Relaxed crystal structures

KSrP (P-62m), relaxed in r2SCAN+rVV10:
{"group": "P-62m", "cell": {"a": 8.042, "c": 4.96}, "sites": [["Sr", "3f", 0.2717, 0, 0], ["K", "3g", 0.5808, 0, 0.5], ["P", "2c", "1/3", "2/3", 0], ["P", "1b", 0, 0, 0.5]]}

KSrP (P-62m), relaxed in r2SCAN+rVV10:
{"group": "P-62m", "cell": {"a": 8.137, "c": 4.674}, "sites": [["K", "3f", 0.2477, 0, 0], ["Sr", "3g", 0.5901, 0, 0.5], ["P", "2c", "1/3", "2/3", 0], ["P", "1b", 0, 0, 0.5]]}
